Relaxed structures from a DFT study of AlEt3 adsorbed on bare α-quartz SiO2(0001), closed by siloxane bridges

They can include metastable forms and reference structures, such as a clean host or a free molecule. Learned potentials proposed many of the starting structures, and made any amorphous part.

A slab (AlC6H29O77Si35), relaxed in r2SCAN+rVV10 with the first 56 atoms held:
148
Lattice="12.8783 0 0 -6.4392 11.153 0 0 0 29" pbc="T T F"
O 4.898 0.035 5
H 0.004 0.703 5.009
O 0.299 1.628 5
H 8.283 2.296 5.009
O 8.578 3.221 5
H 3.683 3.89 5.009
O 3.978 4.815 5
H -0.916 5.483 5.009
O -0.621 6.408 5
H 7.363 7.076 5.009
O 7.658 8.001 5
H 2.764 8.669 5.009
O 3.058 9.595 5
H -1.836 10.263 5.009
H 6.634 0.006 5.192
H 2.035 1.599 5.192
H 10.314 3.192 5.192
H 5.714 4.786 5.192
H 1.115 6.379 5.192
H -3.485 7.972 5.192
H 4.794 9.565 5.192
O 7.541 0.274 5.441
O 2.942 1.867 5.441
O -1.658 3.46 5.441
O 6.621 5.053 5.441
O 2.022 6.647 5.441
O -2.578 8.24 5.441
O 5.701 9.833 5.441
Si 4.106 0.968 6.098
Si -0.493 2.562 6.098
Si 7.786 4.155 6.098
Si 3.187 5.748 6.098
Si -1.413 7.341 6.098
Si 6.866 8.935 6.098
Si 2.267 10.528 6.098
O 9.677 0.513 6.697
O 5.077 2.107 6.697
O 0.478 3.7 6.697
O 8.757 5.293 6.697
O 4.157 6.887 6.697
O -0.442 8.48 6.697
O -5.042 10.073 6.697
O -0.869 1.538 7.291
O 7.41 3.131 7.291
O 2.81 4.724 7.291
O -1.789 6.317 7.291
O 6.49 7.911 7.291
O 1.891 9.504 7.291
O -2.709 11.097 7.291
Si 10.744 0.739 7.89
Si 6.144 2.333 7.89
Si 1.545 3.926 7.89
Si -3.054 5.519 7.89
Si 5.224 7.113 7.89
Si 0.625 8.706 7.89
Si -3.974 10.299 7.89
O 1.034 7.253 8.448
O 6.544 0.882 8.46
O 1.953 2.479 8.466
O 10.221 4.066 8.457
O 5.634 5.662 8.454
O -3.577 8.849 8.461
O 4.707 10.441 8.459
O 10.139 1.57 9.127
O 5.551 3.169 9.132
O 0.952 4.762 9.131
O -3.644 6.355 9.133
O 4.625 7.945 9.13
O 0.037 9.54 9.134
O -4.569 11.14 9.133
Si 1.866 1.484 9.725
Si 10.131 3.068 9.714
Si 5.548 4.67 9.716
Si 0.946 6.265 9.712
Si -3.656 7.854 9.721
Si 4.619 9.444 9.716
Si 0.028 11.04 9.72
O 7.711 0.238 10.692
O 0.57 1.617 10.693
O 3.095 1.83 10.714
O 8.822 3.179 10.666
O -1.496 3.398 10.681
O 4.232 4.785 10.659
O 6.789 5.018 10.69
O -0.369 6.385 10.652
O 2.189 6.614 10.685
O 7.913 7.955 10.674
O -2.411 8.211 10.688
O 3.311 9.552 10.67
O 5.868 9.787 10.682
O -1.284 11.143 10.671
Si 7.841 0.315 12.307
Si 0.512 1.423 12.308
Si 3.259 1.897 12.322
Si 8.789 3.025 12.292
Si -1.363 3.499 12.293
Si 4.194 4.623 12.282
Si 6.916 5.093 12.306
Si -0.408 6.212 12.276
Si 2.315 6.687 12.3
Si 7.875 7.798 12.299
Si -2.281 8.274 12.304
Si 3.275 9.395 12.296
Si 5.999 9.863 12.296
Si -1.316 10.976 12.296
O 8.873 1.474 12.704
O 4.282 3.067 12.676
O -0.317 4.654 12.653
O 7.952 6.246 12.709
O 3.349 7.841 12.705
O -1.241 9.425 12.705
O -5.837 11.02 12.672
O 2.842 5.265 12.844
O -1.758 6.852 12.844
O 3.771 0.473 12.854
O 6.386 0.59 12.938
O -0.822 2.093 12.869
O 7.443 3.677 12.856
O 10.064 3.786 12.922
O 5.461 5.379 12.931
O 0.86 6.967 12.926
O 6.527 8.453 12.857
O -3.732 8.557 12.936
O 1.931 10.053 12.859
O 4.549 10.154 12.93
O 1.799 2.157 13.01
H 1.016 4.755 14.791
H -4.358 10.421 14.751
H -0.075 0.613 15.229
H 4.308 1.639 15.242
H -1.214 3.474 15.197
Al 1.79 2.405 15.414
H 4.197 3.381 15.366
C 3.739 2.448 15.712
C 0.837 4.107 15.654
C 0.844 0.724 15.818
C -4.757 10.593 15.752
C -0.663 4.027 15.961
H -1.134 5.012 16.047
H -5.326 9.701 16.033
H -3.896 10.648 16.424
H 1.348 4.617 16.484
H 0.471 0.858 16.845
H -0.847 3.501 16.901
C 3.905 2.353 17.243
H 3.502 1.417 17.64
H 4.953 2.404 17.554
H 3.385 3.167 17.757

A slab (AlC6H29O77Si35), relaxed in r2SCAN+rVV10 with the first 56 atoms held:
148
Lattice="12.8783 0 0 -6.4392 11.153 0 0 0 29" pbc="T T F"
O 4.898 0.035 5
H 0.004 0.703 5.009
O 0.299 1.628 5
H 8.283 2.296 5.009
O 8.578 3.221 5
H 3.683 3.89 5.009
O 3.978 4.815 5
H -0.916 5.483 5.009
O -0.621 6.408 5
H 7.363 7.076 5.009
O 7.658 8.001 5
H 2.764 8.669 5.009
O 3.058 9.595 5
H -1.836 10.263 5.009
H 6.634 0.006 5.192
H 2.035 1.599 5.192
H 10.314 3.192 5.192
H 5.714 4.786 5.192
H 1.115 6.379 5.192
H -3.485 7.972 5.192
H 4.794 9.565 5.192
O 7.541 0.274 5.441
O 2.942 1.867 5.441
O -1.658 3.46 5.441
O 6.621 5.053 5.441
O 2.022 6.647 5.441
O -2.578 8.24 5.441
O 5.701 9.833 5.441
Si 4.106 0.968 6.098
Si -0.493 2.562 6.098
Si 7.786 4.155 6.098
Si 3.187 5.748 6.098
Si -1.413 7.341 6.098
Si 6.866 8.935 6.098
Si 2.267 10.528 6.098
O 9.677 0.513 6.697
O 5.077 2.107 6.697
O 0.478 3.7 6.697
O 8.757 5.293 6.697
O 4.157 6.887 6.697
O -0.442 8.48 6.697
O -5.042 10.073 6.697
O -0.869 1.538 7.291
O 7.41 3.131 7.291
O 2.81 4.724 7.291
O -1.789 6.317 7.291
O 6.49 7.911 7.291
O 1.891 9.504 7.291
O -2.709 11.097 7.291
Si 10.744 0.739 7.89
Si 6.144 2.333 7.89
Si 1.545 3.926 7.89
Si -3.054 5.519 7.89
Si 5.224 7.113 7.89
Si 0.625 8.706 7.89
Si -3.974 10.299 7.89
O 6.543 0.878 8.451
O 1.943 2.476 8.464
O 10.225 4.066 8.455
O 5.622 5.66 8.459
O 1.037 7.256 8.455
O -3.579 8.845 8.456
O 4.713 10.442 8.458
O 10.143 1.571 9.129
O 5.556 3.167 9.135
O 0.952 4.765 9.133
O -3.648 6.352 9.133
O 4.634 7.949 9.133
O 0.034 9.539 9.134
O -4.563 11.135 9.134
Si 1.864 1.481 9.724
Si 10.136 3.071 9.714
Si 5.543 4.668 9.721
Si 0.947 6.265 9.715
Si -3.662 7.853 9.718
Si 4.627 9.45 9.719
Si 0.022 11.041 9.715
O 7.708 0.243 10.68
O 0.554 1.582 10.676
O 3.108 1.836 10.693
O 8.826 3.183 10.664
O -1.493 3.412 10.68
O 4.23 4.77 10.671
O 6.786 5.024 10.691
O -0.359 6.396 10.669
O 2.179 6.614 10.701
O 7.907 7.958 10.672
O -2.416 8.204 10.684
O 3.312 9.56 10.665
O 5.868 9.8 10.694
O -1.291 11.149 10.662
Si 7.834 0.322 12.295
Si 0.512 1.429 12.302
Si 3.235 1.905 12.31
Si 8.791 3.028 12.289
Si -1.363 3.495 12.295
Si 4.193 4.611 12.296
Si 6.916 5.097 12.306
Si -0.411 6.207 12.286
Si 2.323 6.686 12.311
Si 7.869 7.805 12.298
Si -2.284 8.282 12.299
Si 3.269 9.404 12.289
Si 5.993 9.875 12.311
Si -1.328 10.99 12.288
O 8.87 1.474 12.698
O 4.268 3.061 12.711
O -0.318 4.653 12.663
O 7.948 6.253 12.709
O 3.347 7.849 12.692
O -1.242 9.434 12.686
O -5.853 11.03 12.715
O -1.757 6.86 12.844
O 1.917 10.054 12.845
O 3.762 0.485 12.853
O 6.38 0.605 12.921
O -0.836 2.086 12.859
O 1.783 2.187 12.941
O 7.445 3.681 12.854
O 10.064 3.789 12.922
O 2.845 5.269 12.857
O 5.461 5.374 12.935
O 6.522 8.459 12.86
O -3.734 8.562 12.934
O 4.538 10.157 12.936
O 0.864 6.954 12.976
H 1.071 4.638 14.937
H 4.073 6.582 14.949
H 0.136 10.063 15.01
H -1.506 5.071 15.13
H -1.484 8.031 15.171
H 2.762 8.744 15.267
Al 0.844 7.076 15.687
C 0.59 5.127 15.792
H -0.97 3.571 15.883
C -0.869 4.661 15.919
C 3.864 6.991 15.938
C 2.62 7.886 15.936
C -0.71 8.262 15.912
C -0.398 9.763 15.914
H -1.297 10.385 15.983
H 4.764 7.527 16.253
H 3.743 6.139 16.612
H 1.162 4.768 16.66
H 0.244 10.033 16.756
H -1.309 4.992 16.863
H -1.179 7.983 16.867
H 2.518 8.358 16.928
